Relaxed structures: Pnnm Ti2Se(100) on F-43m BeS(110)

1 cell of Ti2Se(100) on 3 of BeS(110), with [001] along [1-10]; the film is strained by +0.7% and +0.3% in the plane and −0.3% along its normal. The learned potential PET-MAD placed the film on the substrate, for up to three pairs of terminations. DFT then relaxed up to 6 Å on each side of the interface, with the rest of the substrate held and the rest of the film rigid, and the same atoms of each slab alone.

The interface (33 Be, 33 S, 12 Se and 24 Ti atoms), relaxed in r2SCAN+rVV10:
102
Lattice="3.4399 0 0 0 14.5942 0 0 0 43.2" pbc="T T F"
S 1.717 3.59 6.886
S 1.717 8.455 6.886
S 1.717 13.319 6.886
Be 3.438 4.526 7.377
Be 3.438 9.39 7.377
Be 3.438 14.255 7.377
Be 1.722 2.434 8.636
Be 1.722 7.299 8.636
Be 1.722 12.164 8.636
S 0.002 1.22 8.693
S 0.002 6.085 8.693
S 0.002 10.949 8.693
S 1.72 3.641 10.391
Be 0.001 4.861 10.422
S 1.72 8.506 10.391
Be 0.001 9.726 10.422
S 1.72 13.371 10.391
Be 0.001 14.591 10.422
S 0 1.216 12.115
Be 1.72 2.432 12.115
S 0 6.081 12.115
Be 1.72 7.297 12.115
S 0 10.946 12.115
Be 1.72 12.162 12.115
Be 0 0 13.835
S 1.72 3.649 13.835
Be 0 4.865 13.835
S 1.72 8.513 13.835
Be 0 9.729 13.835
S 1.72 13.378 13.835
S 0 1.216 15.555
Be 1.72 2.432 15.555
S 0 6.081 15.555
Be 1.72 7.297 15.555
S 0 10.946 15.555
Be 1.72 12.162 15.555
Be 0 0 17.275
S 1.72 3.649 17.275
Be 0 4.865 17.275
S 1.72 8.513 17.275
Be 0 9.729 17.275
S 1.72 13.378 17.275
S 0 1.216 18.995
Be 1.72 2.432 18.995
S 0 6.081 18.995
Be 1.72 7.297 18.995
S 0 10.946 18.995
Be 1.72 12.162 18.995
S 1.72 3.651 20.717
S 1.72 8.554 20.652
Be 0.001 9.734 20.689
S 1.721 13.362 20.728
Be 0.001 14.573 20.685
Be 0 4.897 20.779
Be 1.721 7.328 22.307
S 0.001 1.144 22.427
Be 1.721 2.398 22.386
S 0.001 10.921 22.425
Be 1.721 12.08 22.405
S 0.001 6.178 22.479
S 1.722 3.752 24.03
S 1.722 8.539 24.037
Be 0.002 14.338 24.041
Be 0.002 9.774 24.207
S 1.722 13.117 24.298
Be 0.003 4.219 25.015
Ti 1.723 6.121 25.146
Se 0.002 1.223 25.661
Ti 1.722 9.433 26.317
Ti 0.002 11.697 26.348
Ti 1.722 2.957 26.393
Se 0.003 7.452 26.727
Ti 1.722 14.163 26.69
Ti 0.002 4.875 27.337
Ti 0.002 1.564 28.184
Se 0.002 13.453 28.435
Ti 1.723 7.026 28.623
Ti 0.003 9.361 28.608
Ti 1.722 11.554 28.864
Ti 1.723 3.502 29.442
Se 0.003 5.414 29.825
Ti 1.722 0.199 29.895
Se 1.722 9.255 30.497
Se 0.003 1.925 30.712
Ti 0.003 7.508 31.255
Se 1.722 12.704 31.333
Ti 0.001 10.78 31.809
Ti 0.003 4.259 32.102
Ti 1.722 2.026 32.546
Ti 0.002 14.277 32.493
Se 1.723 6.199 32.656
Ti 1.722 8.836 33.15
Ti 1.721 12 33.787
Ti 1.722 4.285 34.337
Se 1.722 0.179 34.481
Ti 0.004 6.684 34.486
Ti 0 2.113 34.74
Ti 0.002 10.031 35.077
Ti 0.002 13.169 35.47
Se 1.722 8.146 35.75
Se 0.002 4.47 36.088
Se 1.723 11.539 36.416

The strained slab of Pnnm Ti2Se(100) alone (12 Se and 24 Ti atoms), relaxed in r2SCAN+rVV10:
36
Lattice="3.4399 0 0 0 14.5942 0 0 0 24" pbc="T T F"
Se 0.003 1.081 6.442
Ti 1.723 5.798 6.744
Ti 1.723 2.88 7.287
Ti 1.723 9.466 7.521
Ti 1.723 14.19 7.722
Se 0.003 7.443 7.757
Ti 0.003 11.627 7.753
Ti 0.003 4.755 8.43
Ti 0.003 1.609 9.092
Se 0.003 13.536 9.521
Ti 1.723 6.967 9.702
Ti 0.003 9.352 9.65
Ti 1.723 11.589 10.005
Ti 1.723 3.498 10.448
Se 0.004 5.406 10.887
Ti 1.723 0.202 10.97
Se 1.723 9.26 11.562
Se 0.003 1.938 11.713
Ti 0.004 7.51 12.309
Se 1.723 12.706 12.387
Ti 0.002 10.782 12.863
Ti 0.004 4.261 13.156
Ti 0.003 14.279 13.547
Ti 1.723 2.028 13.599
Se 1.724 6.201 13.71
Ti 1.723 8.838 14.204
Ti 1.721 12.002 14.841
Ti 1.723 4.286 15.391
Se 1.722 0.181 15.535
Ti 0.004 6.686 15.54
Ti 0.001 2.115 15.794
Ti 0.003 10.033 16.131
Ti 0.003 13.171 16.523
Se 1.722 8.148 16.804
Se 0.003 4.472 17.142
Se 1.723 11.541 17.47

The interface (33 Be, 33 S, 12 Se and 24 Ti atoms), relaxed in r2SCAN+rVV10:
102
Lattice="3.4399 0 0 0 14.5942 0 0 0 43.2" pbc="T T F"
S 1.717 3.59 6.596
S 1.717 8.455 6.596
S 1.717 13.319 6.596
Be 3.438 4.526 7.087
Be 3.438 9.39 7.087
Be 3.438 14.255 7.087
Be 1.722 2.434 8.346
Be 1.722 7.299 8.346
Be 1.722 12.164 8.346
S 0.002 1.22 8.404
S 0.002 6.085 8.404
S 0.002 10.949 8.404
S 1.72 3.641 10.102
Be 0.001 4.861 10.133
S 1.72 8.506 10.102
Be 0.001 9.726 10.133
S 1.72 13.371 10.102
Be 0.001 14.591 10.133
S 0 1.216 11.826
Be 1.72 2.432 11.826
S 0 6.081 11.826
Be 1.72 7.297 11.826
S 0 10.946 11.826
Be 1.72 12.162 11.826
Be 0 0 13.546
S 1.72 3.649 13.546
Be 0 4.865 13.546
S 1.72 8.513 13.546
Be 0 9.729 13.546
S 1.72 13.378 13.546
S 0 1.216 15.265
Be 1.72 2.432 15.265
S 0 6.081 15.265
Be 1.72 7.297 15.265
S 0 10.946 15.265
Be 1.72 12.162 15.265
Be 0 0 16.985
S 1.72 3.649 16.985
Be 0 4.865 16.985
S 1.72 8.513 16.985
Be 0 9.729 16.985
S 1.72 13.378 16.985
S 0 1.216 18.705
Be 1.72 2.432 18.705
S 0 6.081 18.705
Be 1.72 7.297 18.705
S 0 10.946 18.705
Be 1.72 12.162 18.705
S 1.72 3.737 20.398
Be 0 9.658 20.4
S 1.72 13.386 20.388
Be 0 14.581 20.397
Be 0 4.943 20.506
S 1.72 8.432 20.454
Be 1.72 2.371 21.85
S 0.001 1.368 22.125
S 0 10.86 22.07
Be 1.72 12.08 22.077
Be 1.721 7.236 22.245
S 0.001 5.997 22.355
S 1.721 13.48 23.56
Be 0.001 14.532 23.641
Be 0 9.603 23.784
S 1.72 8.391 23.98
Be 0.001 5.274 24.446
S 1.721 4.025 24.996
Se 0.001 11.515 25.199
Se 0.001 0.639 25.713
Ti 1.721 9.869 26.005
Ti 1.721 13.179 26.308
Ti 1.721 6.572 26.363
Ti 0.001 4.434 26.829
Ti 1.721 2.147 26.857
Se 0.002 8.42 27.138
Ti 0.002 11.228 27.714
Ti 0.002 14.405 28.253
Se 0.001 2.526 28.696
Ti 0.002 6.589 28.885
Ti 1.722 8.941 28.995
Ti 1.721 4.428 29.23
Ti 1.722 12.495 29.642
Ti 1.721 1.186 30.108
Se 0.002 10.587 30.121
Se 1.722 6.727 30.766
Se 0.002 14.026 30.92
Ti 0.002 8.475 31.472
Se 1.721 3.278 31.571
Ti 0 5.195 32.043
Ti 0.003 11.709 32.425
Ti 0.002 1.704 32.72
Ti 1.721 13.925 32.786
Se 1.721 9.785 32.879
Ti 1.721 7.141 33.391
Ti 1.719 3.973 34.023
Ti 0.001 9.138 34.62
Se 1.72 1.206 34.691
Ti 1.719 11.658 34.665
Ti 3.438 13.832 34.903
Ti 0.001 5.921 35.322
Ti 0 2.799 35.694
Se 1.72 7.814 35.991
Se 1.721 4.424 36.657

The strained slab of Pnnm Ti2Se(100) alone (12 Se and 24 Ti atoms), relaxed in r2SCAN+rVV10:
36
Lattice="3.4399 0 0 0 14.5942 0 0 0 25.6" pbc="T T F"
Se 0.003 11.637 6.92
Se 0.003 0.426 7.61
Ti 1.723 10.004 7.886
Ti 1.723 13.141 8.306
Ti 1.723 6.468 8.695
Ti 1.723 1.818 8.928
Ti 0.003 4.331 8.941
Se 0.003 8.464 8.988
Ti 0.003 11.197 9.57
Ti 0.003 14.363 10.238
Se 0.003 2.427 10.718
Ti 0.003 6.589 10.833
Ti 1.723 8.993 10.906
Ti 1.723 4.37 11.182
Ti 1.723 12.462 11.575
Se 0.004 10.573 12.049
Ti 1.723 1.142 12.141
Se 1.723 6.697 12.732
Se 0.003 13.996 12.887
Ti 0.004 8.445 13.438
Se 1.722 3.248 13.537
Ti 0.001 5.165 14.01
Ti 0.005 11.679 14.391
Ti 0.003 1.674 14.687
Se 1.723 9.755 14.846
Ti 1.723 13.895 14.753
Ti 1.723 7.111 15.358
Ti 1.721 3.943 15.989
Ti 0.003 9.108 16.586
Ti 1.72 11.629 16.631
Se 1.721 1.176 16.658
Ti 0 13.802 16.869
Ti 0.003 5.891 17.288
Ti 0.002 2.769 17.66
Se 1.722 7.784 17.957
Se 1.723 4.394 18.623
